Relaxed structures: P63/mmc Tb(0001) on C2/m Sc2Si2O7(010)

8 cells of Tb(0001) on 3 of Sc2Si2O7(010), with [11-20] along [101]; the film is strained by +1.7% and −4.3% in the plane and +1.1% along its normal. The learned potential PET-MAD placed the film on the substrate, for up to three pairs of terminations. DFT then relaxed up to 6 Å on each side of the interface, with the rest of the substrate held and the rest of the film rigid, and the same atoms of each slab alone.

The interface (O105Sc30Si30Tb40), relaxed in r2SCAN+rVV10:
205
Lattice="3.2479 6.3531 0 -10.7951 6.3531 0 0 0 48" pbc="T T F"
O 0.714 1.758 7.134
O -6.831 4.596 7.131
O -2.15 4.596 7.131
O -5.4 8.111 7.134
O -0.719 8.111 7.134
O -8.264 10.949 7.131
Sc -5.398 3.176 7.215
Sc -0.717 3.176 7.215
Sc -6.831 9.529 7.215
O -8.455 6.353 8.322
O -3.774 6.353 8.322
O 0.907 6.353 8.322
Si -7.671 4.953 8.459
Si -2.99 4.953 8.459
Si 1.691 4.953 8.459
Si -9.237 7.753 8.46
Si -4.556 7.753 8.46
Si 0.125 7.753 8.46
O -1.839 2.424 8.661
O -4.276 3.931 8.662
O 0.405 3.931 8.662
O -7.953 8.777 8.661
O -3.272 8.777 8.661
O -5.71 10.284 8.662
O 0.653 1.441 9.833
O -6.767 4.913 9.834
O -2.086 4.913 9.834
O -5.461 7.794 9.833
O -0.78 7.794 9.833
O -8.2 11.266 9.834
Sc -5.398 3.177 10.24
Sc -0.717 3.177 10.24
Sc -6.831 9.531 10.24
Sc 0 0.001 11.17
Sc -6.114 6.354 11.17
Sc -1.433 6.354 11.17
O -1.366 1.674 11.486
O -4.749 4.68 11.487
O -0.069 4.68 11.487
O -7.48 8.027 11.486
O -2.799 8.027 11.486
O -6.183 11.034 11.487
Si -2.307 1.752 12.814
O -3.057 3.177 12.814
O 1.624 3.177 12.814
Si -3.807 4.601 12.814
Si 0.874 4.601 12.814
O -7.269 5.679 12.814
O -2.588 5.679 12.814
O 2.093 5.679 12.814
O -9.64 7.027 12.814
O -4.959 7.027 12.814
O -0.278 7.027 12.814
Si -8.421 8.105 12.814
Si -3.74 8.105 12.814
O -4.49 9.53 12.814
Si -5.24 10.954 12.814
O -1.378 1.675 14.154
O -4.736 4.678 14.154
O -0.055 4.678 14.154
O -7.493 8.028 14.154
O -2.811 8.028 14.154
O -6.169 11.031 14.154
Sc 0 0 14.434
Sc -6.114 6.353 14.434
Sc -1.433 6.353 14.434
Sc -5.397 3.177 15.442
Sc -0.717 3.177 15.442
Sc -6.831 9.53 15.442
O 0.662 1.502 15.721
O -6.776 4.851 15.721
O -2.095 4.851 15.721
O -5.452 7.855 15.721
O -0.771 7.855 15.721
O -8.209 11.204 15.721
O -1.872 2.503 17.062
O -4.242 3.85 17.062
O 0.439 3.85 17.062
Si -7.705 4.929 17.062
Si -3.024 4.929 17.062
Si 1.657 4.929 17.062
O -8.455 6.353 17.062
O -3.774 6.353 17.062
O 0.907 6.353 17.062
Si -9.204 7.778 17.062
Si -4.523 7.778 17.062
Si 0.158 7.778 17.062
O -7.986 8.856 17.062
O -3.305 8.856 17.062
O -5.675 10.203 17.062
O 0.662 1.502 18.402
O -6.776 4.851 18.402
O -2.095 4.851 18.402
O -5.452 7.855 18.402
O -0.771 7.855 18.402
O -8.209 11.204 18.402
Sc -5.397 3.177 18.682
Sc -0.717 3.177 18.682
Sc -6.831 9.53 18.682
Sc 0 0 19.69
Sc -6.114 6.353 19.69
Sc -1.433 6.353 19.69
O -1.378 1.675 19.97
O -4.736 4.678 19.97
O -0.055 4.678 19.97
O -7.493 8.028 19.97
O -2.811 8.028 19.97
O -6.169 11.031 19.97
Si -2.307 1.752 21.31
O -3.057 3.177 21.31
O 1.624 3.177 21.31
Si -3.807 4.601 21.31
Si 0.874 4.601 21.31
O -7.269 5.679 21.31
O -2.588 5.679 21.31
O 2.093 5.679 21.31
O -9.64 7.027 21.31
O -4.959 7.027 21.31
O -0.278 7.027 21.31
Si -8.421 8.105 21.31
Si -3.74 8.105 21.31
O -4.49 9.53 21.31
Si -5.24 10.954 21.31
O -1.36 1.656 22.631
O -4.751 4.698 22.634
O -0.058 4.689 22.637
O -2.812 8.019 22.639
O -7.489 8.04 22.651
O -6.174 11.018 22.651
Sc -6.132 6.372 22.949
Sc -1.434 6.352 22.932
Sc -7.528 12.688 22.952
Sc -5.419 3.193 23.86
Sc -0.692 3.16 23.857
Sc -6.83 9.528 23.98
O -0.816 7.81 24.247
O 0.648 1.43 24.303
O -6.785 4.923 24.281
O -2.038 4.903 24.268
O -5.516 7.831 24.318
O -8.132 11.229 24.32
O -1.884 2.473 25.395
O -4.236 3.892 25.402
O 0.434 3.88 25.424
O -3.284 8.836 25.441
Si 0.161 7.746 25.547
Si 1.673 4.921 25.616
Si -3.022 4.963 25.565
O 0.926 6.343 25.61
O -3.775 6.372 25.608
Si -4.524 7.79 25.613
O -7.992 8.802 25.576
O -5.668 10.235 25.583
Si -7.68 4.957 25.661
Si -9.25 7.752 25.683
O -8.477 6.346 25.788
Sc -5.329 3.152 26.925
Sc -0.781 3.232 26.907
O -0.661 7.982 26.941
O 0.613 1.653 27.008
O -6.713 4.737 26.966
O -2.237 4.714 26.976
O -5.241 8.04 27.058
Sc -6.841 9.513 27.147
O -8.4 11.012 27.056
Tb 1.558 4.724 29.178
Tb -6.289 5.062 29.181
Tb -0.344 7.803 29.164
Tb -4.409 8.027 29.159
Tb 0.13 1.498 29.265
Tb -2.459 4.775 29.252
Tb -6.066 10.96 30.23
Tb -7.587 8.059 30.261
Tb -2.248 9.193 32.01
Tb -3.939 6.011 32.238
Tb -0.466 5.971 32.184
Tb -2.068 2.795 32.355
Tb 3.018 6.08 32.423
Tb 1.439 2.918 32.489
Tb -7.35 5.891 32.564
Tb -5.661 9.052 32.636
Tb -0.276 1.691 35.196
Tb -5.673 4.867 35.196
Tb -2.163 4.867 35.196
Tb 1.348 4.867 35.196
Tb -7.56 8.044 35.196
Tb -4.049 8.044 35.196
Tb -0.539 8.044 35.196
Tb -5.936 11.221 35.196
Tb -2.028 2.792 38.087
Tb -7.425 5.968 38.087
Tb -3.915 5.968 38.087
Tb -0.404 5.968 38.087
Tb -9.312 9.145 38.087
Tb -5.801 9.145 38.087
Tb -2.291 9.145 38.087
Tb -7.688 12.322 38.087
Tb -0.289 1.666 40.844
Tb -5.687 4.842 40.844
Tb -2.176 4.842 40.844
Tb 1.335 4.842 40.844
Tb -7.574 8.019 40.844
Tb -4.063 8.019 40.844
Tb -0.552 8.019 40.844
Tb -5.95 11.195 40.844

The strained slab of P63/mmc Tb(0001) alone (Tb40), relaxed in r2SCAN+rVV10:
40
Lattice="3.2479 6.3531 0 -10.7951 6.3531 0 0 0 25.6" pbc="T T F"
Tb -0.296 1.661 7.153
Tb -5.693 4.838 7.153
Tb -2.182 4.838 7.153
Tb 1.328 4.838 7.153
Tb -7.58 8.015 7.153
Tb -4.069 8.015 7.153
Tb -0.558 8.015 7.153
Tb -5.956 11.191 7.153
Tb -2.034 2.787 9.91
Tb -7.431 5.963 9.91
Tb -3.921 5.963 9.91
Tb -0.41 5.963 9.91
Tb -9.318 9.14 9.91
Tb -5.808 9.14 9.91
Tb -2.297 9.14 9.91
Tb -7.694 12.316 9.91
Tb -0.282 1.685 12.799
Tb -5.679 4.862 12.799
Tb -2.168 4.862 12.799
Tb 1.342 4.862 12.799
Tb -7.566 8.039 12.799
Tb -4.055 8.039 12.799
Tb -0.544 8.039 12.799
Tb -5.942 11.215 12.799
Tb -2.034 2.786 15.69
Tb -7.431 5.963 15.69
Tb -3.92 5.963 15.69
Tb -0.41 5.963 15.69
Tb -9.318 9.139 15.69
Tb -5.807 9.139 15.69
Tb -2.296 9.139 15.69
Tb -7.694 12.316 15.69
Tb -0.295 1.66 18.447
Tb -5.693 4.837 18.447
Tb -2.182 4.837 18.447
Tb 1.329 4.837 18.447
Tb -7.579 8.013 18.447
Tb -4.069 8.013 18.447
Tb -0.558 8.013 18.447
Tb -5.956 11.19 18.447
